Relaxed surfaces of SrO2 (I4/mmm)

Miller indices refer to the conventional cell with roughly a = 3.5 Å, c = 6.5 Å. A slab's termination, or an adsorbate's site, needn't be the most stable one. Unless it was free, the lattice is the bulk crystal's, which may come from another functional.

A (001) slab (14 O and 7 Sr atoms), relaxed in r2SCAN with the first 5 atoms held:
21
Lattice="3.5378 0 0 0 3.5378 0 0 0 36.9122" pbc="T T F"
O 0 0 15.863
O 1.769 1.769 17.712
Sr 0 0 18.456
O 1.769 1.769 19.2
O 0 0 21.049
O 0 0 7.685
Sr 1.769 1.769 8.485
O 0 0 9.188
O 1.769 1.769 11.038
Sr 0 0 11.775
O 1.769 1.769 12.525
O 0 0 14.374
Sr 1.769 1.769 15.119
Sr 1.769 1.769 21.793
O 0 0 22.538
O 1.769 1.769 24.388
Sr 0 0 25.137
O 1.769 1.769 25.874
O 0 0 27.725
Sr 1.769 1.769 28.427
O 0 0 29.227
